Relaxed point defects in Sr3Ga2P4 (C2/c)

Each is one defect in a periodic cell, named by the atoms that it adds and removes. Nearby atoms may have rearranged, and its site needn't be the most stable one. Unless it was free, the lattice is the bulk crystal's, which may come from another functional.

One P vacancy (Ga12P23Sr18, charge +3), relaxed in r2SCAN:
53
Lattice="0 10.2178 0 -6.6496 5.1089 6.6621 13.156 0 6.6583" pbc="T T T"
Sr -0.188 1.054 1.558
Ga 2.84 8.582 2.546
P -2.121 9.384 2.802
P 4.445 4.222 2.877
Sr -1.688 6.407 2.909
Sr 5.101 1.303 2.993
P -1.569 3.259 3.167
P 5 8.402 3.281
Sr 1.533 3.885 3.478
P 1.546 6.891 3.459
Ga -2.73 11.431 3.886
Ga 3.884 6.267 3.974
Sr 6.61 4.111 5.008
Sr -0.124 9.152 4.982
P 11.014 0.832 6.096
Ga 9.243 6.332 6.097
Ga -3.897 6.399 6.129
Sr -1.689 3.825 6.249
P 4.486 5.967 6.193
P -2.144 11.065 6.16
Sr 11.51 3.792 6.3
P 11.574 6.933 6.444
P -1.584 6.952 6.531
Sr 4.965 8.915 6.486
P 4.986 12.051 6.506
Ga 2.756 11.532 6.637
P 1.515 3.268 6.688
P 8.13 8.386 6.839
Sr -5.082 11.521 6.768
P -5.067 8.391 6.877
Sr 1.601 6.421 6.964
Sr 8.189 11.54 7.013
P 2.002 9.419 7.095
Ga 3.87 3.93 7.194
P 8.672 4.269 7.181
Ga -2.754 9.014 7.247
Ga 10.444 8.98 7.171
P -4.592 14.616 7.304
Sr -0.142 11.243 8.343
Sr 6.574 6.093 8.355
Ga 2.633 8.993 9.419
Ga 9.248 3.866 9.456
P 4.408 4.265 9.463
P 4.944 8.399 9.783
Sr 4.953 11.545 9.824
P 1.495 6.943 10.11
Sr 8.148 8.871 10.223
P 8.113 12.045 10.192
Sr 1.586 14.016 10.377
P 8.663 5.918 10.547
Ga 3.822 6.342 10.479
P 2.025 11.051 10.454
Sr 6.5 14.353 11.634

One P vacancy (Ga12P23Sr18, charge +1), relaxed in r2SCAN:
53
Lattice="0 10.2178 0 -6.6496 5.1089 6.6621 13.156 0 6.6583" pbc="T T T"
Sr -0.063 1.011 1.647
P 4.46 4.273 2.838
P -2.109 9.384 2.833
Ga 2.666 9.077 2.902
Sr 4.98 1.314 3.063
Sr -1.643 6.413 3.05
P -1.567 3.269 3.201
P 5.009 8.438 3.198
P 1.554 6.952 3.499
Sr 1.576 3.871 3.558
Ga 3.884 6.358 3.894
Ga -2.724 11.44 3.902
Sr 6.586 4.105 4.994
Sr -0.041 9.206 4.994
Ga 2.66 11.39 5.996
P 11.054 0.827 6.128
Ga 9.267 6.326 6.111
Ga -3.932 6.353 6.133
P 4.457 5.93 6.157
P -2.132 11.058 6.164
Sr 11.541 3.802 6.348
Sr -1.678 3.803 6.427
Sr 4.945 8.874 6.414
P 4.959 12.007 6.436
P -1.603 6.944 6.515
P 11.59 6.923 6.507
P 1.498 3.219 6.654
P 8.145 8.382 6.837
Sr 1.579 6.397 6.944
P -5.065 8.397 6.874
Sr 8.17 11.524 6.948
Sr -5.018 11.57 6.947
P 2.029 9.365 7.105
Ga 3.816 3.841 7.154
P 8.669 4.26 7.174
Ga -2.736 8.996 7.22
Ga 10.467 8.98 7.209
P -4.554 14.559 7.264
Sr 6.542 6.093 8.33
Sr -0.045 11.22 8.321
Ga 9.252 3.868 9.448
P 4.395 4.25 9.444
Ga 2.635 8.991 9.403
Sr 4.918 11.526 9.713
P 4.951 8.383 9.812
P 1.494 6.934 10.113
P 8.116 12.036 10.155
Sr 8.151 8.891 10.257
Sr 1.546 14.006 10.346
P 8.637 5.928 10.521
Ga 3.818 6.326 10.508
P 2.036 11.048 10.483
Sr 6.517 14.304 11.653

One P vacancy (Ga12P23Sr18, charge -1), relaxed in r2SCAN:
53
Lattice="0 10.2178 0 -6.6496 5.1089 6.6621 13.156 0 6.6583" pbc="T T T"
Sr 0.044 0.953 1.657
P 4.437 4.257 2.834
P -2.081 9.37 2.846
Ga 2.489 9.109 2.854
Sr -1.594 6.4 3.132
Sr 4.769 1.261 3.173
P -1.551 3.244 3.207
P 4.974 8.394 3.161
P 1.484 6.825 3.503
Sr 1.576 3.797 3.773
Ga 3.827 6.367 3.872
Ga -2.715 11.428 3.898
Sr 6.567 4.105 4.989
Sr 0.078 9.245 4.965
Ga 2.583 11.569 5.827
P 4.427 5.94 6.145
Ga -3.938 6.304 6.06
Ga 9.29 6.335 6.104
P 11.109 0.824 6.162
P -2.118 11.037 6.158
Sr 11.573 3.79 6.386
Sr 4.934 8.906 6.351
Sr -1.638 3.8 6.524
P -1.623 6.936 6.515
P 11.608 6.919 6.536
P 5.026 12.052 6.484
P -5.06 8.352 6.831
P 8.161 8.396 6.803
Sr 8.178 11.532 6.867
P 1.434 3.447 6.963
Sr 1.54 6.484 6.994
Sr -5.001 11.524 7.038
P 8.681 4.263 7.145
P 2.09 9.444 7.114
P -4.54 14.453 7.08
Ga 3.8 3.859 7.202
Ga -2.735 8.969 7.207
Ga 10.483 8.98 7.223
Sr 6.528 6.094 8.299
Sr -0.041 11.198 8.335
Ga 9.265 3.856 9.41
Ga 2.644 8.996 9.402
P 4.427 4.264 9.483
Sr 4.911 11.525 9.624
P 4.972 8.383 9.835
P 8.125 12.014 10.094
P 1.514 6.95 10.176
Sr 8.163 8.893 10.234
Sr 1.496 14.01 10.164
P 8.649 5.931 10.438
P 2.056 11.053 10.494
Ga 3.837 6.325 10.554
Sr 6.542 14.276 11.62

One P vacancy (Ga12P23Sr18, charge +2, atomic moments summing to 0.3 μB), relaxed in r2SCAN:
53
Lattice="0 10.2178 0 -6.6496 5.1089 6.6621 13.156 0 6.6583" pbc="T T T"
Sr -0.087 1.004 1.604
Ga 2.69 8.868 2.728
P -2.111 9.375 2.807
P 4.449 4.248 2.858
Sr 5.011 1.3 3.014
Sr -1.657 6.406 2.977
P -1.562 3.254 3.173
P 4.974 8.421 3.224
Sr 1.558 3.861 3.513
P 1.536 6.907 3.463
Ga 3.866 6.322 3.923
Ga -2.717 11.425 3.881
Sr 6.596 4.106 4.998
Sr -0.061 9.186 4.965
P 11.042 0.827 6.123
Ga 9.248 6.327 6.102
Ga -3.913 6.371 6.118
P -2.124 11.054 6.15
P 4.47 5.964 6.166
Sr -1.685 3.805 6.325
Sr 11.531 3.787 6.347
Sr 4.96 8.904 6.439
P -1.589 6.944 6.513
P 11.576 6.922 6.47
Ga 2.731 11.5 6.458
P 4.982 12.044 6.494
P 1.51 3.259 6.698
P 8.132 8.386 6.831
Sr 1.582 6.419 6.939
P -5.056 8.386 6.872
Sr -5.039 11.54 6.852
Sr 8.196 11.53 6.995
P 2.017 9.401 7.112
Ga 3.853 3.919 7.183
P 8.664 4.261 7.173
Ga -2.733 9 7.225
Ga 10.453 8.973 7.183
P -4.562 14.552 7.215
Sr 6.557 6.099 8.341
Sr -0.118 11.233 8.343
Ga 9.254 3.864 9.447
Ga 2.633 8.992 9.428
P 4.397 4.265 9.458
P 4.943 8.391 9.803
Sr 4.939 11.533 9.805
P 1.489 6.937 10.105
Sr 8.153 8.879 10.243
P 8.121 12.035 10.175
Sr 1.554 14.015 10.359
P 8.655 5.922 10.519
Ga 3.816 6.337 10.51
P 2.021 11.052 10.467
Sr 6.509 14.33 11.634

One Sr vacancy (Ga12P24Sr17, charge -2), relaxed in r2SCAN:
53
Lattice="0 10.2178 0 -6.6496 5.1089 6.6621 13.156 0 6.6583" pbc="T T T"
Sr 0.131 1.276 1.783
P 4.455 4.255 2.781
P -2.061 9.411 2.814
Ga 2.676 9.045 2.891
Sr 4.892 1.33 2.994
P -1.707 3.315 3.138
Sr -1.565 6.386 3.146
P 5.008 8.375 3.2
P 1.556 7.008 3.544
Ga 3.799 6.248 3.86
P 2.099 11.127 3.894
Ga -2.753 11.464 3.854
Sr 6.519 4.073 4.938
Sr -0.01 9.278 4.981
P 4.462 5.922 6.149
Ga -3.944 6.316 6.051
Ga 9.255 6.333 6.107
P -2.16 11.069 6.137
P 11.107 0.853 6.201
Ga 2.645 11.483 6.151
Sr -1.606 3.775 6.319
Sr 4.908 8.906 6.328
Sr 11.538 3.81 6.37
P -1.621 6.921 6.459
P 11.583 6.919 6.563
P -5.051 8.404 6.591
P 4.997 12.032 6.552
Sr 1.549 6.36 6.73
P 8.149 8.401 6.797
Sr 8.173 11.528 6.884
P 1.548 3.266 7.011
P 8.608 4.261 7.103
Ga -2.774 8.981 7.187
Ga 10.483 9.002 7.227
P 2.041 9.36 7.178
Sr -4.994 11.47 7.165
P -4.526 14.512 7.225
Ga 3.856 3.878 7.27
Sr 6.521 6.097 8.316
Sr -0.081 11.218 8.349
Ga 9.184 3.87 9.373
Ga 2.626 8.965 9.431
P 4.481 4.269 9.55
Sr 4.923 11.527 9.726
P 4.957 8.385 9.833
P 1.516 6.904 10.129
P 8.058 12.021 10.095
Sr 8.173 8.916 10.167
Sr 1.535 14.003 10.185
P 8.615 5.929 10.442
P 2.039 11.035 10.503
Ga 3.843 6.324 10.589
Sr 6.578 14.3 11.725

One Ga vacancy (Ga11P24Sr18, charge -3), loosely relaxed in r2SCAN:
53
Lattice="0 10.2178 0 -6.6496 5.1089 6.6621 13.156 0 6.6583" pbc="T T T"
Sr 0.111 1.035 1.699
Ga 2.622 9.017 2.636
P 4.455 4.277 2.788
P -2.054 9.389 2.873
P 4.97 8.37 3.04
Sr 4.959 1.331 3.12
Sr -1.581 6.414 3.133
P -1.565 3.286 3.211
P 1.524 6.912 3.412
Ga 3.84 6.346 3.813
P 2.162 10.943 3.84
Ga -2.7 11.445 3.902
Sr 1.72 3.674 4.036
Sr 6.55 4.143 5.002
Sr 0.104 9.235 5.064
Ga -3.962 6.318 6.016
Sr 4.464 9.175 6.033
P 4.374 5.956 6.092
Ga 9.305 6.373 6.138
P 11.146 0.831 6.196
P -2.135 11.05 6.164
Sr 11.563 3.813 6.356
Sr -1.622 3.804 6.478
P -1.654 6.927 6.498
P 5.175 12.134 6.471
P 11.627 6.935 6.58
P -5.072 8.385 6.692
P 8.184 8.427 6.825
Sr 8.163 11.552 6.866
Sr -5.024 11.488 6.977
P -4.581 14.44 7.009
P 1.347 3.542 7.064
Ga 3.737 3.754 7.121
P 8.682 4.304 7.15
Sr 1.565 6.462 7.179
Ga -2.765 8.975 7.181
Ga 10.508 9.005 7.263
P 1.955 9.307 7.344
Sr 6.451 6.19 8.22
Sr 0.031 11.245 8.3
Ga 9.258 3.876 9.4
P 4.437 4.265 9.434
Sr 4.85 11.488 9.431
Ga 2.602 8.913 9.507
P 4.962 8.367 9.903
P 8.13 12.02 10.086
Sr 8.16 8.912 10.167
Sr 1.526 13.995 10.215
P 1.515 6.865 10.347
P 8.617 5.939 10.405
P 2.076 11.043 10.544
Ga 3.855 6.281 10.598
Sr 6.49 14.257 11.572

One Ga vacancy (Ga11P24Sr18, charge -2, atomic moments summing to 0.5 μB), relaxed in r2SCAN:
53
Lattice="0 10.2178 0 -6.6496 5.1089 6.6621 13.156 0 6.6583" pbc="T T T"
Sr 0.045 1.04 1.713
Ga 2.636 8.953 2.744
P 4.472 4.257 2.795
P -2.097 9.388 2.839
Sr 4.969 1.317 3.118
Sr -1.608 6.399 3.082
P 4.981 8.356 3.087
P -1.568 3.283 3.224
P 1.523 6.877 3.429
Ga 3.864 6.316 3.838
Ga -2.714 11.445 3.904
Sr 1.705 3.707 3.998
P 2.13 10.895 3.955
Sr 6.568 4.132 5.005
Sr -0.02 9.166 5.025
P 4.393 5.926 6.106
Ga -3.962 6.335 6.06
Ga 9.301 6.374 6.1
P 11.118 0.85 6.174
Sr 4.646 9.073 6.153
P -2.152 11.047 6.164
Sr 11.559 3.815 6.345
Sr -1.629 3.802 6.474
P -1.657 6.924 6.512
P 11.621 6.947 6.538
P 5.168 12.101 6.495
P -5.085 8.384 6.752
P 8.163 8.423 6.788
Sr 8.159 11.567 6.886
P 1.351 3.517 7.033
Sr -5.031 11.508 6.968
Ga 3.747 3.731 7.128
Sr 1.568 6.429 7.082
P -4.576 14.49 7.122
P 8.697 4.314 7.152
Ga -2.771 8.979 7.196
Ga 10.479 9.01 7.219
P 1.937 9.299 7.195
Sr 6.477 6.168 8.232
Sr 0.014 11.241 8.273
Ga 9.258 3.882 9.411
P 4.441 4.287 9.444
Ga 2.645 8.987 9.424
Sr 4.918 11.545 9.523
P 4.971 8.399 9.849
P 8.125 12.042 10.116
P 1.532 6.946 10.247
Sr 8.15 8.91 10.189
Sr 1.538 14.021 10.18
P 8.621 5.94 10.445
P 2.072 11.065 10.493
Ga 3.856 6.323 10.558
Sr 6.503 14.299 11.609

One interstitial P atom (Ga12P25Sr18, charge +1), relaxed in r2SCAN:
55
Lattice="0 10.2178 0 -6.6496 5.1089 6.6621 13.156 0 6.6583" pbc="T T T"
P -0.23 3.951 1.458
Sr -0.064 0.898 1.634
Sr -1.574 6.371 2.847
Ga 2.674 9.012 2.828
P -2.143 9.312 2.781
P 4.513 4.311 2.901
Sr 4.952 1.336 3.156
P 5.022 8.417 3.169
P -1.434 3.21 3.345
P 1.577 6.983 3.573
Sr 1.694 3.846 3.845
P 2.035 11.074 3.836
Ga 3.893 6.383 3.91
Ga -2.745 11.285 3.92
Sr 6.609 4.114 5.021
Sr -0.095 9.188 4.99
Sr 11.208 3.843 5.792
P 11.076 0.869 6.085
Ga -3.926 6.186 6.129
Ga 9.248 6.381 6.149
Ga 2.632 11.441 6.11
P 4.457 5.936 6.169
P -2.212 11.03 6.208
P 11.555 7.01 6.399
Sr 4.926 8.881 6.367
P 4.973 12.032 6.471
Sr -1.626 3.778 6.576
P -1.709 6.94 6.59
P 8.109 8.412 6.81
P 1.53 3.276 6.914
Sr 8.177 11.525 6.894
Sr 1.567 6.442 6.952
P -5.096 8.354 6.952
Ga 10.441 9.026 7.114
P 2.014 9.382 7.133
Sr -5.122 11.497 7.067
Ga 3.86 3.871 7.201
P 8.677 4.278 7.221
P -4.568 14.421 7.195
Ga -2.738 8.981 7.353
Sr 6.541 6.076 8.319
Sr -0.04 11.191 8.363
Ga 2.614 8.973 9.371
Ga 9.289 3.824 9.451
P 4.448 4.253 9.468
P 4.96 8.354 9.572
Sr 4.938 11.557 9.616
P 1.514 6.935 10.149
Sr 8.127 8.843 10.122
P 8.164 11.999 10.123
Sr 1.557 13.988 10.248
P 8.705 5.901 10.494
Ga 3.832 6.303 10.458
P 2.092 11.014 10.519
Sr 6.556 14.293 11.632

One interstitial P atom (Ga12P25Sr18, charge +3), loosely relaxed in r2SCAN:
55
Lattice="0 10.2178 0 -6.6496 5.1089 6.6621 13.156 0 6.6583" pbc="T T T"
Sr -0.035 0.949 1.651
P 4.486 4.584 2.627
Ga 2.522 8.962 2.705
P 4.799 8.066 2.842
P -2.123 9.415 2.95
Sr 4.997 1.351 3.056
P -1.607 3.277 3.107
Sr -1.656 6.447 3.057
Sr 1.526 3.801 3.437
P 1.441 6.934 3.607
P 2.137 11.041 3.766
Ga -2.791 11.517 3.803
Ga 3.635 6.409 4.268
Sr 6.577 4.198 4.998
Sr 0.081 9.146 5.038
Ga 2.721 11.41 6.025
Ga -3.972 6.244 6.107
P 11.017 0.84 6.183
Sr -1.619 3.801 6.174
Ga 9.256 6.35 6.177
P -1.998 10.942 6.163
P 4.469 5.965 6.31
Sr 11.493 3.778 6.398
P 4.992 12.059 6.417
P -1.622 6.833 6.544
P 11.546 6.969 6.564
P 1.55 3.273 6.668
Sr -5.253 11.486 6.662
P -5.091 8.343 6.774
Sr 5.03 8.915 6.75
P 8.115 8.4 6.893
Sr 8.132 11.576 6.906
Sr 1.547 6.374 7.08
Ga -2.81 8.781 7.061
P 2.15 9.327 7.144
P -4.557 14.382 7.097
Ga 3.822 3.836 7.222
P 8.629 4.28 7.161
Ga 10.424 9.025 7.282
P -2.75 11.514 8.198
Sr 0.319 11.26 8.284
Sr 6.574 6.059 8.407
Ga 9.212 3.898 9.419
P 4.385 4.271 9.489
Ga 2.656 8.983 9.464
Sr 4.936 11.562 9.766
P 4.959 8.385 9.884
P 8.073 12.05 10.139
P 1.463 6.951 10.191
Sr 8.113 8.878 10.191
Sr 1.618 14.01 10.431
P 8.648 5.927 10.505
P 2.087 11.059 10.545
Ga 3.798 6.335 10.562
Sr 6.458 14.369 11.643

One interstitial P atom (Ga12P25Sr18, charge -1), loosely relaxed in r2SCAN:
55
Lattice="0 10.2178 0 -6.6496 5.1089 6.6621 13.156 0 6.6583" pbc="T T T"
Sr 0.066 1.118 1.608
P -0.39 3.892 2.057
P 4.496 4.3 2.795
Ga 2.711 9.037 2.806
P -2.095 9.422 2.756
Sr 4.974 1.351 3.05
Sr -1.647 6.413 2.964
P 5.064 8.431 3.198
P -1.887 3.387 3.581
P 1.624 7.037 3.58
Ga 3.923 6.38 3.866
P 2.106 11.104 3.851
Ga -2.791 11.382 3.914
Sr 1.78 3.867 3.958
Sr -0.057 9.241 4.943
Sr 6.584 4.12 4.97
Ga -3.889 6.287 6.01
P 11.071 0.895 6.109
Sr 11.532 3.854 6.07
P 4.462 5.942 6.144
Ga 9.253 6.374 6.098
Ga 2.677 11.46 6.133
P -2.155 11.056 6.174
P 11.542 7.02 6.434
P -4.923 8.364 6.446
Sr 4.952 8.911 6.377
P -1.571 6.896 6.512
P 5.003 12.057 6.5
Sr -1.644 3.809 6.617
P 8.118 8.434 6.76
Sr 1.565 6.473 6.932
Sr 8.196 11.57 6.913
P 1.558 3.289 6.964
P 8.688 4.28 7.124
Ga -2.736 8.965 7.145
Ga 10.457 9.05 7.136
P 2.044 9.403 7.134
Ga 3.885 3.891 7.238
Sr -5.119 11.366 7.176
P -4.538 14.454 7.184
Sr 6.554 6.095 8.294
Sr -0.052 11.212 8.317
Ga 9.102 3.892 9.43
Ga 2.631 9.007 9.392
P 4.467 4.297 9.494
P 4.955 8.399 9.66
Sr 4.935 11.573 9.694
P 1.508 6.951 10.115
Sr 8.154 8.917 10.072
P 8.041 12 10.092
Sr 1.568 14.022 10.236
P 8.553 5.962 10.444
Ga 3.844 6.361 10.501
P 2.046 11.054 10.479
Sr 6.565 14.302 11.693

One interstitial P atom (Ga12P25Sr18, charge -3), loosely relaxed in r2SCAN:
55
Lattice="0 10.2178 0 -6.6496 5.1089 6.6621 13.156 0 6.6583" pbc="T T T"
Sr 0 1.009 1.667
P 0.014 8.402 1.695
Ga 2.556 8.942 2.659
P 4.581 4.209 2.819
Sr 4.974 1.226 2.854
P -2.374 9.512 2.931
P -1.676 3.308 3.149
Sr -1.667 6.432 3.069
P 5.046 8.361 3.204
Sr 1.676 3.765 3.534
P 1.763 6.786 3.571
P 2.165 11.059 3.796
Ga -2.915 11.508 3.914
Ga 4.018 6.268 3.959
Sr -0.01 9.206 4.735
Sr 6.56 3.993 4.993
Ga 9.106 6.276 6.048
Ga -3.747 6.413 6.04
P -2.097 11.087 6.112
Ga 2.711 11.442 6.075
P 10.981 0.847 6.188
P 4.585 5.896 6.233
Sr -1.489 3.797 6.282
Sr 4.972 8.89 6.348
P -1.427 7.033 6.409
Sr 11.463 3.78 6.473
P 11.357 6.811 6.463
P 4.994 12.01 6.626
P 1.591 3.294 6.78
Sr 1.648 6.443 6.815
P -4.982 8.435 6.829
P 8.075 8.378 6.784
Sr -4.956 11.553 7.007
P -4.227 14.614 7.001
P 2.07 9.378 7.074
Sr 8.14 11.464 7.104
P 8.547 4.211 7.177
Ga -2.653 9.03 7.175
Ga 3.904 3.87 7.3
Ga 10.514 8.951 7.291
Sr -0.059 11.205 8.253
Sr 6.527 6.109 8.413
Ga 2.579 8.983 9.36
Ga 9.137 3.92 9.474
P 4.411 4.279 9.59
P 4.891 8.4 9.886
Sr 4.841 11.552 9.869
P 1.457 6.91 10.047
P 7.893 12.147 10.222
Sr 8.023 8.93 10.336
Sr 1.503 14 10.28
P 1.896 11.003 10.43
P 8.573 5.99 10.513
Ga 3.763 6.336 10.587
Sr 6.51 14.295 11.922

One interstitial P atom (Ga12P25Sr18, charge +2, atomic moments summing to 0.5 μB), loosely relaxed in r2SCAN:
55
Lattice="0 10.2178 0 -6.6496 5.1089 6.6621 13.156 0 6.6583" pbc="T T T"
Sr -0.027 0.952 1.663
P 4.483 4.553 2.592
Ga 2.677 9.001 2.75
P -2.125 9.389 2.913
Sr 4.994 1.313 3.106
Sr -1.64 6.421 3.113
P -1.619 3.271 3.151
P 5.002 8.415 3.282
Sr 1.566 3.842 3.471
P 1.559 6.961 3.565
P 2.096 11.081 3.781
Ga -2.812 11.49 3.761
Ga 3.794 6.512 4.193
Sr 6.559 4.193 4.983
Sr 0.116 9.118 4.999
P -2.047 10.812 6.034
Ga 2.686 11.437 6.044
Ga -3.968 6.191 6.089
P 11.017 0.837 6.188
Ga 9.242 6.352 6.172
Sr -1.639 3.702 6.332
P 4.467 5.946 6.291
Sr 11.472 3.77 6.383
P 4.976 12.078 6.442
P -1.602 6.761 6.508
P 11.536 6.944 6.571
Sr 4.994 8.92 6.572
Sr -5.296 11.471 6.63
P 1.536 3.292 6.693
P -5.091 8.308 6.763
P 8.114 8.402 6.904
Sr 8.122 11.572 6.896
Ga -2.806 8.709 7.018
Sr 1.566 6.384 7.059
P -4.547 14.366 7.142
Ga 3.819 3.852 7.242
P 8.613 4.277 7.154
P 2.105 9.37 7.177
Ga 10.427 9.009 7.275
P -2.777 11.378 8.025
Sr 0.221 11.324 8.329
Sr 6.537 6.075 8.389
Ga 9.212 3.895 9.408
P 4.372 4.27 9.517
Ga 2.645 9.009 9.473
Sr 4.897 11.554 9.704
P 4.95 8.392 9.874
P 8.049 12.044 10.115
P 1.472 6.976 10.183
Sr 8.107 8.863 10.167
Sr 1.559 14.039 10.446
P 8.628 5.917 10.488
P 2.066 11.08 10.548
Ga 3.798 6.346 10.565
Sr 6.461 14.363 11.66

One interstitial Sr atom (Ga12P24Sr19, charge +2), relaxed in r2SCAN:
55
Lattice="0 10.2178 0 -6.6496 5.1089 6.6621 13.156 0 6.6583" pbc="T T T"
Sr -0.015 1.238 1.664
Sr -0.021 7.994 1.661
P 4.476 4.288 2.845
Ga 2.769 9.008 2.844
P -2.132 9.361 2.825
Sr 4.991 1.344 3.191
P -1.604 3.295 3.241
P 5.038 8.391 3.19
Sr 1.623 3.828 3.648
Sr -1.749 6.234 3.683
P 1.604 6.924 3.684
P 2.063 11.052 3.82
Ga 3.952 6.334 3.93
Ga -2.687 11.446 3.862
Sr 6.57 4.125 4.993
Sr 0.031 9.245 5.114
Ga -3.98 6.34 6.142
Ga 9.176 6.336 6.066
P -2.074 11.035 6.135
Ga 2.651 11.445 6.111
P 11.08 0.848 6.163
P 4.475 5.946 6.182
Sr 11.512 3.839 6.321
P 11.52 6.933 6.298
Sr -4.899 11.35 6.335
Sr 4.943 8.896 6.413
P 4.969 12.042 6.48
P -1.662 6.902 6.635
Sr -1.597 13.968 6.609
P 1.525 3.282 6.817
P -5.062 8.408 6.76
P 8.097 8.399 6.79
Sr 8.147 11.564 6.82
Sr 1.606 6.425 7.013
P 8.656 4.288 7.15
Ga 10.363 9.022 7.13
Ga 3.841 3.874 7.188
P 2.081 9.38 7.191
P -4.54 14.456 7.168
Ga -2.755 9.002 7.258
Sr 6.509 6.082 8.31
Sr -0.031 11.184 8.353
Ga 9.249 3.897 9.396
P 4.396 4.28 9.462
Ga 2.641 8.983 9.461
Sr 4.873 11.536 9.646
P 4.961 8.392 9.823
Sr 8.085 8.859 10.036
P 8.147 12.016 10.04
P 1.509 6.939 10.186
Sr 1.538 14.003 10.224
P 8.575 5.926 10.517
Ga 3.829 6.344 10.543
P 2.01 11.05 10.473
Sr 6.467 14.349 11.526

One interstitial Sr atom (Ga12P24Sr19, charge +1, atomic moments summing to 0.4 μB), loosely relaxed in r2SCAN:
55
Lattice="0 10.2178 0 -6.6496 5.1089 6.6621 13.156 0 6.6583" pbc="T T T"
Sr -0.046 7.959 1.624
Sr -0.042 1.232 1.676
P -2.144 9.399 2.825
P 4.481 4.285 2.855
Ga 2.744 9.012 2.865
Sr 4.982 1.338 3.193
P 5.026 8.388 3.205
P -1.591 3.311 3.275
Sr 1.614 3.843 3.635
Sr -1.751 6.261 3.693
P 1.583 6.947 3.724
P 2.058 11.069 3.828
Ga 3.932 6.331 3.936
Ga -2.687 11.463 3.906
Sr 6.59 4.118 4.998
Sr -0.014 9.271 5.082
P 11.068 0.868 6.148
Ga 9.24 6.339 6.058
Ga 2.648 11.453 6.114
P 4.482 5.937 6.183
Ga -3.984 6.326 6.161
P 11.606 6.869 6.214
P -2.113 11.056 6.184
Sr 11.527 3.827 6.259
Sr -4.978 11.335 6.304
Sr 4.953 8.887 6.434
P 4.97 12.037 6.489
P -1.667 6.901 6.643
Sr -1.618 13.96 6.616
P 1.518 3.291 6.822
P -5.063 8.392 6.776
P 8.129 8.404 6.793
Sr 8.163 11.571 6.846
Sr 1.605 6.43 6.997
P 8.676 4.288 7.149
Ga 10.401 9.017 7.129
Ga 3.841 3.872 7.194
P 2.068 9.375 7.159
P -4.545 14.452 7.195
Ga -2.765 9.004 7.268
Sr 6.533 6.073 8.304
Sr -0.034 11.18 8.349
Ga 9.26 3.899 9.394
Ga 2.631 8.98 9.425
P 4.405 4.274 9.463
Sr 4.904 11.522 9.676
P 4.956 8.375 9.766
Sr 8.094 8.872 10.016
P 8.152 12.035 10.044
P 1.5 6.934 10.17
Sr 1.548 13.994 10.237
P 8.576 5.932 10.528
Ga 3.828 6.344 10.528
P 2.021 11.037 10.461
Sr 6.465 14.361 11.554

One interstitial Ga atom (Ga13P24Sr18, charge +3), relaxed in r2SCAN:
55
Lattice="0 10.2178 0 -6.6496 5.1089 6.6621 13.156 0 6.6583" pbc="T T T"
Sr -0.035 1.313 1.665
Ga -0.038 8.241 1.673
P -1.961 9.315 2.696
P 4.403 4.276 2.805
Ga 2.693 9.056 2.902
Sr 4.93 1.347 3.178
P 4.97 8.399 3.17
P -1.595 3.279 3.325
P 1.334 7.017 3.322
Sr -1.755 6.23 3.381
Ga 3.903 6.348 3.783
Sr 1.601 3.86 3.85
P 2.007 11.081 3.876
Ga -2.613 11.432 3.943
Sr 6.548 4.129 5
Sr -0.036 9.187 5.069
P 11.085 0.874 6.118
Sr 11.48 3.863 6.142
P 4.278 5.953 6.079
Ga -4.092 6.32 6.054
Ga 9.19 6.353 6.221
P -2.085 10.977 6.185
Ga 2.603 11.445 6.155
Sr 4.892 8.89 6.388
P 4.942 12.05 6.457
P -1.765 6.816 6.567
Sr -4.954 11.327 6.644
Sr -1.716 13.935 6.558
P 11.722 7.022 6.664
P -5.11 8.384 6.666
P 8.118 8.411 6.821
Sr 8.153 11.569 6.839
P 1.466 3.265 6.92
Sr 1.475 6.419 7.138
Ga 10.391 9.065 7.086
Ga 3.789 3.866 7.183
P 8.672 4.279 7.193
Ga -2.796 8.922 7.206
P 2.03 9.368 7.203
P -4.757 14.417 7.308
Sr 6.447 6.076 8.28
Sr -0.02 11.184 8.388
Ga 9.249 3.814 9.444
P 4.397 4.267 9.457
Ga 2.648 8.979 9.469
Sr 4.958 11.524 9.542
P 4.971 8.371 9.734
Sr 8.153 8.827 10.081
P 8.208 11.929 10.095
P 1.488 6.95 10.219
Sr 1.541 13.998 10.273
P 8.533 5.863 10.47
Ga 3.826 6.339 10.512
P 2.15 11.054 10.582
Sr 6.489 14.284 11.59

One interstitial Ga atom (Ga13P24Sr18, charge +2, atomic moments summing to 0.5 μB), relaxed in r2SCAN:
55
Lattice="0 10.2178 0 -6.6496 5.1089 6.6621 13.156 0 6.6583" pbc="T T T"
Sr -0.046 1.271 1.671
Ga -0.038 8.241 1.686
P -2.031 9.362 2.749
P 4.444 4.266 2.812
Ga 2.716 9.029 2.862
Sr 4.953 1.336 3.157
P 4.989 8.385 3.176
P -1.627 3.284 3.29
Sr -1.735 6.264 3.346
P 1.447 6.966 3.354
Sr 1.609 3.846 3.753
Ga 3.887 6.326 3.841
P 2.034 11.068 3.843
Ga -2.674 11.443 3.928
Sr 6.549 4.124 4.993
Sr -0.028 9.192 5.033
P 11.059 0.863 6.14
P 4.369 5.947 6.129
Ga -4.048 6.321 6.082
Ga 2.624 11.443 6.12
Sr 11.47 3.855 6.219
Ga 9.202 6.341 6.17
P -2.097 10.996 6.171
Sr 4.907 8.888 6.388
P 4.951 12.04 6.478
Sr -1.707 13.952 6.537
P -1.715 6.842 6.552
P 11.635 6.977 6.648
P -5.095 8.383 6.714
Sr -4.972 11.351 6.688
P 8.104 8.402 6.818
P 1.488 3.267 6.863
Sr 8.14 11.563 6.86
Sr 1.52 6.409 7.064
Ga 10.38 9.042 7.134
Ga 3.81 3.87 7.195
P 8.64 4.273 7.183
Ga -2.772 8.937 7.214
P 2.033 9.368 7.18
P -4.713 14.449 7.265
Sr 6.469 6.074 8.31
Sr -0.038 11.192 8.363
Ga 9.209 3.841 9.441
P 4.393 4.263 9.478
Ga 2.631 8.978 9.454
Sr 4.92 11.524 9.594
P 4.956 8.377 9.774
Sr 8.14 8.849 10.107
P 8.139 11.967 10.116
P 1.485 6.937 10.183
Sr 1.528 13.995 10.263
P 8.543 5.89 10.493
Ga 3.812 6.338 10.531
P 2.085 11.051 10.536
Sr 6.474 14.293 11.618
